Relaxed structures from a DFT study of C at the Σ5 (001) twist grain boundary in fcc Cu

They can include metastable forms and reference structures, such as a clean host or a free molecule. Learned potentials proposed many of the starting structures, and made any amorphous part.

A periodic cell (CCu150), relaxed in r2SCAN with the first 20 atoms held:
151
Lattice="5.6536 5.6536 0 -5.6536 5.6536 0 -2.8221 -0.5261 27.4167" pbc="T T T"
Cu 0.778 2.521 0.184
Cu -0.217 4.824 0.183
Cu -3.695 6.005 0.18
Cu 1.959 6.004 0.18
Cu -1.391 6.999 0.187
Cu 4.263 6.999 0.187
Cu 0.778 8.175 0.184
Cu -0.217 10.479 0.183
Cu -1.39 2.632 25.441
Cu -3.695 3.625 25.447
Cu -5.87 4.803 25.442
Cu -0.216 4.804 25.442
Cu -4.876 7.107 25.445
Cu 0.778 7.106 25.445
Cu -1.39 8.286 25.441
Cu -3.695 9.279 25.447
Cu -2.543 0.307 25.665
Cu -2.543 5.96 25.665
Cu -5.37 3.142 27.379
Cu 0.284 3.142 27.379
Cu -0.891 3.103 1.918
Cu -4.232 4.215 1.917
Cu 1.42 4.215 1.918
Cu -2.005 5.328 1.913
Cu 3.648 5.329 1.914
Cu -3.117 7.641 1.92
Cu 2.535 7.64 1.921
Cu -0.891 8.757 1.917
Cu 0.267 0.831 1.98
Cu 0.267 6.484 1.981
Cu -1.455 1.381 3.717
Cu 0.815 2.521 3.717
Cu -2.578 3.645 3.727
Cu 3.076 3.645 3.729
Cu -0.317 4.766 3.718
Cu -3.7 5.905 3.718
Cu 1.954 5.904 3.72
Cu -1.455 7.036 3.717
Cu 0.814 8.176 3.719
Cu -0.316 10.422 3.717
Cu 0.233 0.803 5.498
Cu -0.898 3.062 5.507
Cu -4.29 4.198 5.51
Cu 1.364 4.197 5.507
Cu -2.027 5.325 5.509
Cu 3.629 5.325 5.509
Cu 0.232 6.457 5.497
Cu -3.16 7.588 5.509
Cu 2.494 7.589 5.508
Cu -0.898 8.719 5.509
Cu -1.476 1.353 7.291
Cu 0.781 2.489 7.292
Cu -2.607 3.616 7.295
Cu -0.347 4.746 7.296
Cu -3.745 5.878 7.292
Cu 1.911 5.878 7.285
Cu -1.477 7.006 7.287
Cu 0.782 8.14 7.292
Cu -2.611 9.271 7.296
Cu -0.349 10.4 7.302
Cu -0.925 3.035 9.085
Cu -4.318 4.161 9.083
Cu 1.332 4.177 9.091
Cu -2.062 5.302 9.075
Cu 3.579 5.3 9.08
Cu -5.458 6.438 9.079
Cu 0.207 6.432 9.076
Cu -3.191 7.561 9.068
Cu 2.472 7.553 9.072
Cu -0.934 8.679 9.081
Cu -0.391 4.751 10.849
Cu -3.764 5.868 10.848
Cu -0.403 10.379 10.815
Cu -1.522 1.327 10.902
Cu 0.776 2.453 10.871
Cu -2.635 3.567 10.864
Cu 1.901 5.875 10.901
Cu -1.533 6.979 10.883
Cu 0.778 8.078 10.866
Cu -2.661 9.218 10.881
Cu -4.409 4.113 12.549
Cu -0.878 3.062 12.604
Cu 1.276 4.199 12.615
Cu -5.537 6.411 12.639
Cu -0.921 8.674 12.587
Cu -2.115 5.199 12.684
Cu 3.569 5.177 12.675
Cu 0.121 6.409 12.665
Cu -3.141 1.892 12.836
Cu -3.18 7.567 12.829
C -3.98 5.649 13.726
Cu -0.21 4.827 14.602
Cu -5.884 4.865 14.611
Cu -1.379 2.563 14.832
Cu -3.516 3.801 14.753
Cu 2.156 3.768 14.762
Cu 3.137 6.063 14.82
Cu -4.73 7.219 14.801
Cu 0.924 7.218 14.771
Cu -1.342 8.261 14.849
Cu -2.432 6.095 14.885
Cu 0.354 3.208 16.534
Cu 1.459 5.439 16.532
Cu -0.773 0.91 16.565
Cu -3.07 2.077 16.585
Cu -1.884 4.322 16.569
Cu -4.188 5.45 16.588
Cu -0.744 6.565 16.568
Cu -3.047 7.742 16.619
Cu 0.355 8.873 16.552
Cu -1.884 9.999 16.554
Cu -2.496 0.355 18.341
Cu -1.354 2.615 18.346
Cu -2.48 6.007 18.346
Cu -3.622 3.75 18.356
Cu 2.034 3.762 18.351
Cu -5.881 4.879 18.363
Cu -0.217 4.872 18.36
Cu -4.76 7.146 18.353
Cu 0.902 7.136 18.356
Cu -1.345 8.278 18.351
Cu -0.81 0.911 20.135
Cu -3.066 2.04 20.13
Cu -5.328 3.169 20.147
Cu 0.327 3.168 20.143
Cu -1.934 4.299 20.132
Cu -4.196 5.434 20.133
Cu 1.457 5.431 20.14
Cu -0.806 6.564 20.133
Cu -3.066 7.694 20.124
Cu -1.935 9.956 20.132
Cu -2.516 0.33 21.91
Cu -1.392 2.591 21.919
Cu -3.637 3.723 21.918
Cu -5.906 4.861 21.919
Cu -0.254 4.86 21.919
Cu -2.516 5.984 21.908
Cu -4.775 7.107 21.917
Cu 0.88 7.107 21.919
Cu -1.394 8.246 21.918
Cu -3.637 9.376 21.918
Cu -3.085 1.989 23.712
Cu -5.354 3.144 23.652
Cu 0.3 3.144 23.651
Cu -1.974 4.3 23.715
Cu -4.199 5.414 23.717
Cu 1.454 5.414 23.718
Cu -6.511 6.526 23.711
Cu -0.857 6.527 23.708
Cu -3.086 7.641 23.713
Cu -1.974 9.953 23.714

A periodic cell (CCu150), relaxed in r2SCAN with the first 20 atoms held:
151
Lattice="5.6536 5.6536 0 -5.6536 5.6536 0 -2.8221 -0.5261 27.4167" pbc="T T T"
Cu 0.778 2.521 0.184
Cu -0.217 4.824 0.183
Cu -3.695 6.005 0.18
Cu 1.959 6.004 0.18
Cu -1.391 6.999 0.187
Cu 4.263 6.999 0.187
Cu 0.778 8.175 0.184
Cu -0.217 10.479 0.183
Cu -1.39 2.632 25.441
Cu -3.695 3.625 25.447
Cu -5.87 4.803 25.442
Cu -0.216 4.804 25.442
Cu -4.876 7.107 25.445
Cu 0.778 7.106 25.445
Cu -1.39 8.286 25.441
Cu -3.695 9.279 25.447
Cu -2.543 0.307 25.665
Cu -2.543 5.96 25.665
Cu -5.37 3.142 27.379
Cu 0.284 3.142 27.379
Cu -0.859 3.103 1.921
Cu -4.201 4.214 1.915
Cu 1.453 4.214 1.915
Cu -1.974 5.33 1.916
Cu 3.679 5.33 1.916
Cu -3.087 7.64 1.919
Cu 2.567 7.639 1.921
Cu -0.858 8.757 1.92
Cu 0.298 0.831 1.98
Cu 0.299 6.484 1.98
Cu -1.393 1.384 3.719
Cu 0.878 2.522 3.719
Cu -2.515 3.645 3.729
Cu 3.137 3.644 3.728
Cu -0.254 4.768 3.716
Cu -3.637 5.905 3.717
Cu 2.015 5.904 3.72
Cu -1.393 7.037 3.718
Cu 0.877 8.176 3.719
Cu -0.254 10.421 3.717
Cu 0.325 0.804 5.496
Cu -0.804 3.066 5.508
Cu -4.198 4.198 5.508
Cu 1.455 4.198 5.51
Cu -1.934 5.327 5.509
Cu 3.72 5.326 5.508
Cu 0.324 6.457 5.499
Cu -3.068 7.589 5.508
Cu 2.585 7.589 5.509
Cu -0.805 8.718 5.51
Cu -1.354 1.353 7.285
Cu 0.903 2.485 7.294
Cu -2.487 3.62 7.292
Cu -0.224 4.748 7.302
Cu -3.624 5.881 7.291
Cu 2.033 5.881 7.294
Cu -1.355 7.006 7.293
Cu 0.904 8.142 7.293
Cu -2.487 9.273 7.291
Cu -0.223 10.403 7.297
Cu -0.777 3.025 9.081
Cu -4.168 4.174 9.084
Cu 1.494 4.166 9.082
Cu -1.917 5.297 9.078
Cu 3.744 5.306 9.077
Cu -5.31 6.431 9.092
Cu 0.361 6.436 9.085
Cu -3.043 7.561 9.069
Cu 2.622 7.571 9.07
Cu -0.78 8.69 9.076
Cu -5.883 4.709 10.85
Cu -0.206 4.702 10.816
Cu -1.349 6.992 10.848
Cu -1.354 1.349 10.902
Cu 0.955 2.442 10.883
Cu -2.458 3.581 10.9
Cu -3.588 5.876 10.872
Cu 2.098 5.878 10.866
Cu 0.96 8.121 10.863
Cu -2.459 9.219 10.884
Cu 0.413 6.352 12.548
Cu -4.195 4.22 12.604
Cu 1.498 4.185 12.589
Cu -1.89 5.223 12.638
Cu -5.334 6.378 12.619
Cu -0.658 3.023 12.673
Cu 3.766 5.219 12.665
Cu -0.678 8.638 12.682
Cu -3.019 1.961 12.836
Cu -3.047 7.58 12.834
C -1.123 6.769 13.728
Cu -5.947 4.891 14.602
Cu -0.327 4.875 14.604
Cu -1.527 2.585 14.822
Cu -3.681 3.726 14.832
Cu 1.933 3.759 14.846
Cu -2.686 6.028 14.807
Cu 2.972 6.03 14.773
Cu 0.736 7.241 14.753
Cu -4.886 7.255 14.765
Cu -1.556 8.319 14.888
Cu -0.902 0.909 16.534
Cu -4.325 5.455 16.536
Cu 1.317 5.459 16.55
Cu -3.194 2.036 16.586
Cu 0.191 3.219 16.553
Cu -2.026 4.329 16.565
Cu -0.912 6.569 16.59
Cu -3.206 7.711 16.62
Cu 0.215 8.873 16.571
Cu -2.026 10.013 16.568
Cu -1.47 2.609 18.343
Cu -3.731 3.749 18.347
Cu -1.469 8.278 18.348
Cu 1.915 3.757 18.35
Cu -5.986 4.885 18.361
Cu -0.34 4.876 18.364
Cu -2.608 5.999 18.352
Cu 3.056 6.008 18.354
Cu -4.879 7.139 18.352
Cu 0.786 7.138 18.356
Cu -0.895 0.91 20.141
Cu -3.156 2.04 20.131
Cu -5.413 3.169 20.142
Cu 0.237 3.169 20.142
Cu -2.022 4.295 20.134
Cu -4.283 5.431 20.134
Cu 1.371 5.43 20.137
Cu -0.896 6.565 20.134
Cu -3.156 7.694 20.125
Cu -2.021 9.952 20.132
Cu -2.575 0.329 21.909
Cu -1.451 2.591 21.922
Cu -3.697 3.724 21.919
Cu -5.967 4.859 21.918
Cu -0.313 4.86 21.919
Cu -2.574 5.984 21.908
Cu -4.834 7.107 21.918
Cu 0.817 7.106 21.918
Cu -1.452 8.245 21.919
Cu -3.696 9.374 21.917
Cu -3.117 1.989 23.711
Cu -5.386 3.143 23.651
Cu 0.269 3.144 23.651
Cu -2.004 4.3 23.717
Cu -4.231 5.414 23.713
Cu 1.423 5.413 23.713
Cu -6.542 6.525 23.715
Cu -0.888 6.525 23.714
Cu -3.115 7.641 23.713
Cu -2.005 9.953 23.715

A periodic cell (CCu150), relaxed in r2SCAN with the first 20 atoms held:
151
Lattice="5.6536 5.6536 0 -5.6536 5.6536 0 -2.8221 -0.5261 27.4167" pbc="T T T"
Cu 0.778 2.521 0.184
Cu -0.217 4.824 0.183
Cu -3.695 6.005 0.18
Cu 1.959 6.004 0.18
Cu -1.391 6.999 0.187
Cu 4.263 6.999 0.187
Cu 0.778 8.175 0.184
Cu -0.217 10.479 0.183
Cu -1.39 2.632 25.441
Cu -3.695 3.625 25.447
Cu -5.87 4.803 25.442
Cu -0.216 4.804 25.442
Cu -4.876 7.107 25.445
Cu 0.778 7.106 25.445
Cu -1.39 8.286 25.441
Cu -3.695 9.279 25.447
Cu -2.543 0.307 25.665
Cu -2.543 5.96 25.665
Cu -5.37 3.142 27.379
Cu 0.284 3.142 27.379
Cu -0.891 3.134 1.915
Cu -4.233 4.246 1.92
Cu 1.422 4.246 1.918
Cu -2.005 5.361 1.92
Cu 3.648 5.361 1.919
Cu -3.116 7.671 1.916
Cu 2.537 7.672 1.917
Cu -0.89 8.788 1.917
Cu 0.267 0.862 1.98
Cu 0.267 6.516 1.981
Cu -1.452 1.445 3.717
Cu 0.815 2.583 3.716
Cu -2.577 3.705 3.729
Cu 3.076 3.705 3.728
Cu -0.316 4.826 3.718
Cu -3.698 5.967 3.718
Cu 1.954 5.967 3.719
Cu -1.452 7.098 3.719
Cu 0.816 8.235 3.718
Cu -0.317 10.482 3.719
Cu 0.234 0.894 5.499
Cu -0.895 3.155 5.51
Cu -4.288 4.288 5.507
Cu 1.366 4.288 5.51
Cu -2.023 5.416 5.51
Cu 3.628 5.417 5.508
Cu 0.234 6.545 5.499
Cu -3.159 7.678 5.508
Cu 2.496 7.678 5.509
Cu -0.896 8.808 5.507
Cu -1.476 1.471 7.294
Cu 0.783 2.608 7.292
Cu -2.606 3.735 7.295
Cu 3.052 3.736 7.293
Cu -0.346 4.868 7.303
Cu -3.739 5.996 7.288
Cu 1.914 5.997 7.292
Cu -1.475 7.127 7.295
Cu 0.783 8.259 7.286
Cu -0.346 10.521 7.296
Cu -0.933 3.18 9.085
Cu -4.317 4.311 9.077
Cu 1.344 4.32 9.078
Cu 3.595 5.444 9.084
Cu -2.069 5.451 9.081
Cu -5.444 6.581 9.076
Cu 0.205 6.592 9.083
Cu -3.185 7.709 9.068
Cu 2.458 7.699 9.071
Cu -0.918 8.839 9.089
Cu 0.775 2.626 10.848
Cu -6 4.911 10.85
Cu -0.371 4.918 10.815
Cu -1.532 1.497 10.866
Cu -2.673 3.741 10.867
Cu 1.885 6.038 10.9
Cu -3.77 6.053 10.885
Cu -1.53 7.178 10.884
Cu 0.78 8.271 10.9
Cu -2.64 9.395 10.871
Cu -0.984 3.271 12.549
Cu 1.311 4.399 12.63
Cu -2.073 5.435 12.593
Cu 3.614 5.394 12.607
Cu -0.894 8.895 12.617
Cu -4.344 4.4 12.663
Cu -5.554 6.636 12.687
Cu 0.086 6.599 12.671
Cu -3.209 2.011 12.837
Cu -3.183 7.699 12.837
C 0.561 2.849 13.718
Cu -5.933 4.747 14.601
Cu -0.244 4.768 14.603
Cu -1.303 2.404 14.759
Cu -3.537 3.614 14.772
Cu 2.113 3.617 14.8
Cu -2.5 5.884 14.849
Cu 3.113 5.921 14.831
Cu 0.954 7.06 14.819
Cu -1.341 8.043 14.769
Cu -4.669 6.969 14.892
Cu 0.334 8.735 16.533
Cu -1.9 9.842 16.536
Cu -0.785 0.768 16.573
Cu -3.029 1.955 16.585
Cu 0.344 3.076 16.589
Cu -1.885 4.185 16.551
Cu -4.196 5.282 16.569
Cu 1.456 5.314 16.563
Cu -0.76 6.426 16.554
Cu -3.019 7.589 16.62
Cu -2.485 5.886 18.348
Cu 3.161 5.896 18.346
Cu -4.755 7.021 18.348
Cu 0.902 7.037 18.342
Cu -1.355 2.509 18.356
Cu -3.625 3.636 18.357
Cu 2.038 3.646 18.354
Cu -5.887 4.758 18.362
Cu -0.227 4.768 18.364
Cu -1.342 8.162 18.352
Cu -3.068 1.952 20.13
Cu 0.328 3.084 20.144
Cu -1.936 4.215 20.138
Cu -4.198 5.346 20.133
Cu 1.456 5.35 20.135
Cu -6.462 6.479 20.133
Cu -0.804 6.479 20.132
Cu -3.067 7.606 20.124
Cu -1.937 9.868 20.135
Cu -5.327 3.083 20.151
Cu -2.516 0.272 21.909
Cu -1.392 2.532 21.918
Cu -3.637 3.663 21.921
Cu -5.907 4.804 21.918
Cu -0.254 4.804 21.918
Cu -2.516 5.927 21.908
Cu -4.775 7.05 21.918
Cu 0.878 7.05 21.921
Cu -1.394 8.184 21.918
Cu -3.638 9.317 21.919
Cu -3.085 1.957 23.716
Cu -5.355 3.114 23.652
Cu 0.299 3.113 23.651
Cu -1.974 4.269 23.712
Cu -4.2 5.385 23.716
Cu 1.454 5.384 23.717
Cu -6.511 6.497 23.711
Cu -0.858 6.496 23.711
Cu -3.086 7.612 23.717
Cu -1.973 9.922 23.71

A periodic cell (CCu150), relaxed in r2SCAN with the first 20 atoms held:
151
Lattice="5.6536 5.6536 0 -5.6536 5.6536 0 -2.8221 -0.5261 27.4167" pbc="T T T"
Cu 0.778 2.521 0.184
Cu -0.217 4.824 0.183
Cu -3.695 6.005 0.18
Cu 1.959 6.004 0.18
Cu -1.391 6.999 0.187
Cu 4.263 6.999 0.187
Cu 0.778 8.175 0.184
Cu -0.217 10.479 0.183
Cu -1.39 2.632 25.441
Cu -3.695 3.625 25.447
Cu -5.87 4.803 25.442
Cu -0.216 4.804 25.442
Cu -4.876 7.107 25.445
Cu 0.778 7.106 25.445
Cu -1.39 8.286 25.441
Cu -3.695 9.279 25.447
Cu -2.543 0.307 25.665
Cu -2.543 5.96 25.665
Cu -5.37 3.142 27.379
Cu 0.284 3.142 27.379
Cu -0.859 3.135 1.92
Cu -4.2 4.245 1.915
Cu 1.453 4.245 1.913
Cu -1.974 5.362 1.92
Cu 3.68 5.362 1.918
Cu -3.085 7.672 1.916
Cu 2.568 7.671 1.917
Cu -0.858 8.788 1.919
Cu 0.298 0.863 1.981
Cu 0.299 6.517 1.981
Cu -1.391 1.446 3.72
Cu 0.879 2.583 3.717
Cu -2.516 3.706 3.728
Cu 3.137 3.706 3.727
Cu -0.253 4.829 3.718
Cu -3.638 5.968 3.718
Cu 2.017 5.966 3.717
Cu -1.391 7.1 3.718
Cu 0.879 8.237 3.718
Cu -0.255 10.481 3.718
Cu 0.326 0.894 5.499
Cu -0.803 3.155 5.507
Cu -4.198 4.29 5.509
Cu 1.458 4.291 5.508
Cu -1.933 5.417 5.506
Cu 3.721 5.418 5.51
Cu 0.327 6.549 5.496
Cu -3.067 7.68 5.509
Cu 2.587 7.679 5.509
Cu -0.804 8.81 5.509
Cu -1.354 1.474 7.294
Cu 0.904 2.608 7.288
Cu -2.484 3.739 7.287
Cu -0.223 4.871 7.296
Cu -3.616 6.001 7.292
Cu 2.033 6 7.294
Cu -1.354 7.123 7.29
Cu 0.903 8.26 7.292
Cu -2.483 9.394 7.294
Cu -0.222 10.525 7.301
Cu -3.045 2.065 9.072
Cu -0.781 3.186 9.076
Cu -4.154 4.319 9.078
Cu 1.487 4.316 9.077
Cu -1.906 5.441 9.09
Cu 3.744 5.457 9.084
Cu -5.293 6.593 9.081
Cu 0.351 6.583 9.086
Cu -3.035 7.709 9.067
Cu -0.771 8.834 9.078
Cu -5.827 4.894 10.813
Cu -2.466 9.404 10.847
Cu -1.351 1.543 10.866
Cu 0.959 2.64 10.884
Cu -2.477 3.745 10.899
Cu -0.186 4.87 10.851
Cu -3.568 6.054 10.88
Cu 2.058 6.055 10.865
Cu -1.353 7.167 10.873
Cu 0.945 8.293 10.9
Cu 3.831 5.511 12.546
Cu -1.856 5.42 12.62
Cu -5.31 6.596 12.589
Cu 0.301 6.561 12.608
Cu -0.694 8.867 12.635
Cu -0.694 3.213 12.665
Cu -4.15 4.44 12.668
Cu 1.54 4.426 12.685
Cu -3.087 2.08 12.836
Cu -3.052 7.713 12.834
C -2.253 9.628 13.719
Cu -5.994 4.778 14.603
Cu -0.36 4.811 14.602
Cu -1.495 2.422 14.774
Cu -3.701 3.583 14.818
Cu 2.948 5.84 14.752
Cu -2.72 5.878 14.769
Cu -4.879 7.037 14.846
Cu 0.812 7.079 14.83
Cu -1.493 8.077 14.803
Cu 1.863 3.549 14.892
Cu -2.026 4.204 16.534
Cu -0.919 6.436 16.536
Cu -0.923 0.769 16.552
Cu -3.153 1.913 16.585
Cu 0.175 3.077 16.569
Cu -4.337 5.298 16.554
Cu 1.316 5.322 16.57
Cu -3.176 7.555 16.622
Cu 0.206 8.736 16.562
Cu -2.033 9.848 16.589
Cu -3.725 3.634 18.342
Cu 1.912 3.638 18.349
Cu 0.786 7.031 18.346
Cu -1.47 2.51 18.356
Cu -5.992 4.765 18.363
Cu -0.347 4.772 18.361
Cu -2.601 5.881 18.351
Cu 3.053 5.894 18.355
Cu -4.876 7.024 18.351
Cu -1.462 8.155 18.354
Cu -0.893 0.826 20.137
Cu -3.157 1.952 20.131
Cu -5.41 3.084 20.144
Cu 0.24 3.084 20.143
Cu -2.022 4.212 20.14
Cu -4.283 5.342 20.132
Cu 1.369 5.347 20.133
Cu -0.894 6.48 20.135
Cu -3.157 7.605 20.125
Cu -2.023 9.865 20.134
Cu -2.575 0.272 21.908
Cu -1.451 2.532 21.921
Cu -3.696 3.663 21.919
Cu -5.967 4.802 21.918
Cu -0.312 4.803 21.918
Cu -2.575 5.927 21.909
Cu -4.834 7.048 21.919
Cu 0.817 7.048 21.921
Cu -1.451 8.186 21.919
Cu -3.696 9.317 21.917
Cu -3.116 1.957 23.715
Cu -5.386 3.113 23.651
Cu 0.268 3.113 23.65
Cu -2.003 4.27 23.713
Cu -4.23 5.384 23.712
Cu 1.424 5.383 23.713
Cu -6.542 6.495 23.716
Cu -0.889 6.495 23.715
Cu -3.115 7.612 23.716
Cu -2.003 9.923 23.712

A periodic cell (CCu150), relaxed in r2SCAN with the first 20 atoms held:
151
Lattice="5.6536 5.6536 0 -5.6536 5.6536 0 -2.8221 -0.5261 27.4167" pbc="T T T"
Cu 0.778 2.521 0.184
Cu -0.217 4.824 0.183
Cu -3.695 6.005 0.18
Cu 1.959 6.004 0.18
Cu -1.391 6.999 0.187
Cu 4.263 6.999 0.187
Cu 0.778 8.175 0.184
Cu -0.217 10.479 0.183
Cu -1.39 2.632 25.441
Cu -3.695 3.625 25.447
Cu -5.87 4.803 25.442
Cu -0.216 4.804 25.442
Cu -4.876 7.107 25.445
Cu 0.778 7.106 25.445
Cu -1.39 8.286 25.441
Cu -3.695 9.279 25.447
Cu -2.543 0.307 25.665
Cu -2.543 5.96 25.665
Cu -5.37 3.142 27.379
Cu 0.284 3.142 27.379
Cu -0.874 3.115 1.921
Cu -4.217 4.227 1.916
Cu 1.437 4.227 1.916
Cu -1.991 5.341 1.916
Cu 3.664 5.341 1.918
Cu -3.102 7.653 1.919
Cu 2.552 7.653 1.918
Cu -0.873 8.769 1.92
Cu 0.283 0.842 1.98
Cu 0.283 6.496 1.981
Cu -1.424 1.408 3.718
Cu 0.847 2.545 3.719
Cu -2.548 3.669 3.73
Cu 3.107 3.667 3.73
Cu -0.286 4.791 3.72
Cu -3.668 5.929 3.72
Cu 1.986 5.929 3.72
Cu -1.423 7.06 3.716
Cu 0.848 8.199 3.72
Cu -0.284 10.445 3.719
Cu 0.28 0.839 5.497
Cu -0.856 3.1 5.51
Cu -4.244 4.233 5.51
Cu 1.411 4.23 5.507
Cu -1.982 5.363 5.512
Cu 3.678 5.361 5.507
Cu 0.28 6.496 5.5
Cu -3.111 7.619 5.513
Cu 2.54 7.625 5.514
Cu -0.85 8.752 5.506
Cu -1.409 1.397 7.291
Cu 0.842 2.529 7.288
Cu -2.553 3.672 7.306
Cu -0.282 4.796 7.289
Cu -3.691 5.919 7.304
Cu 1.981 5.92 7.284
Cu -1.413 7.057 7.293
Cu 0.841 8.195 7.303
Cu -2.544 9.316 7.293
Cu -0.288 10.446 7.299
Cu 2.558 7.607 9.045
Cu -0.839 3.109 9.079
Cu -4.274 4.235 9.116
Cu 1.418 4.222 9.07
Cu 3.673 5.346 9.101
Cu -1.971 5.373 9.072
Cu -5.396 6.49 9.1
Cu 0.299 6.479 9.075
Cu -3.126 7.613 9.07
Cu -0.868 8.748 9.099
Cu -0.259 4.81 10.821
Cu 0.898 8.079 10.822
Cu -1.452 1.458 10.85
Cu 0.835 2.489 10.917
Cu -2.531 3.666 10.894
Cu 2.067 5.892 10.934
Cu -3.642 5.974 10.852
Cu -1.414 7.099 10.907
Cu -2.617 9.254 10.859
Cu -6.081 4.836 11.024
C -4.307 4.193 11.56
Cu -0.807 3.178 12.635
Cu 1.338 4.261 12.637
Cu -1.894 5.36 12.644
Cu 0.262 6.44 12.636
Cu -3.09 7.66 12.847
Cu -3.093 1.959 12.858
Cu 0.291 8.87 13.028
Cu -0.862 0.809 13.072
Cu -4.301 5.432 13.107
Cu -1.942 9.939 13.053
Cu -0.283 4.829 14.602
Cu -1.387 8.171 14.728
Cu -1.459 2.535 14.822
Cu -3.624 3.709 14.783
Cu 2.026 3.663 14.825
Cu -2.576 6.016 14.828
Cu 3.04 5.959 14.76
Cu 0.883 7.141 14.813
Cu -4.814 7.165 14.757
Cu -5.95 4.83 14.853
Cu 0.276 3.158 16.545
Cu -1.957 4.279 16.542
Cu 1.389 5.389 16.543
Cu -0.838 6.516 16.544
Cu -0.852 0.88 16.574
Cu -3.113 2.006 16.593
Cu -4.24 5.408 16.57
Cu -3.103 7.667 16.595
Cu 0.279 8.787 16.575
Cu -1.984 9.919 16.576
Cu -1.409 2.579 18.349
Cu -3.672 3.707 18.347
Cu -5.935 4.832 18.345
Cu -2.537 5.96 18.345
Cu 3.103 5.96 18.347
Cu -4.81 7.1 18.348
Cu 1.969 3.706 18.353
Cu -0.284 4.833 18.354
Cu 0.843 7.088 18.351
Cu -1.409 8.223 18.353
Cu -0.849 0.874 20.128
Cu -3.111 2.005 20.127
Cu -5.369 3.136 20.141
Cu 0.281 3.135 20.144
Cu -1.979 4.266 20.134
Cu -4.24 5.396 20.129
Cu 1.412 5.395 20.135
Cu -0.849 6.53 20.135
Cu -3.111 7.657 20.126
Cu -1.976 9.92 20.128
Cu -2.545 0.307 21.906
Cu -1.422 2.565 21.918
Cu -3.667 3.699 21.918
Cu -5.936 4.838 21.917
Cu -0.283 4.837 21.918
Cu -2.546 5.961 21.908
Cu -4.806 7.083 21.917
Cu 0.85 7.084 21.919
Cu -1.422 8.223 21.917
Cu -3.666 9.352 21.916
Cu -3.101 1.975 23.714
Cu -5.369 3.132 23.651
Cu 0.285 3.131 23.651
Cu -1.989 4.286 23.713
Cu -4.214 5.403 23.715
Cu 1.439 5.401 23.714
Cu -6.527 6.514 23.711
Cu -0.873 6.515 23.711
Cu -3.101 7.63 23.713
Cu -1.989 9.942 23.713
